Relaxed crystal structures

Hf6CN2 (P-31m), relaxed in r2SCAN:
{"group": "P-31m", "cell": {"a": 5.611, "c": 5.211}, "sites": [["Hf", "6k", 0.3346, 0, 0.2445], ["C", "1a", 0, 0, 0], ["N", "2c", "1/3", "2/3", 0]]}

La4HfN5 (I4), relaxed in r2SCAN:
{"group": "I4", "cell": {"a": 8.048, "c": 5.293}, "sites": [["La", "8c", 0.1065, 0.2997, 0], ["Hf", "2a", 0, 0, 0.459], ["N", "2a", 0, 0, 0.0735], ["N", "8c", 0.0899, 0.267, 0.5024]]}

La4HfN5 (C2/m), relaxed in r2SCAN:
{"group": "C2/m", "cell": {"a": 12.116, "b": 3.575, "c": 8.982, "beta": 119.93}, "sites": [["Hf", "2a", 0, 0, 0], ["La", "4i", 0.2068, 0, 0.8078], ["La", "4i", 0.4048, 0, 0.6123], ["N", "2c", 0, 0, 0.5], ["N", "4i", 0.1775, 0, 0.258], ["N", "4i", 0.4174, 0, 0.0866]]}
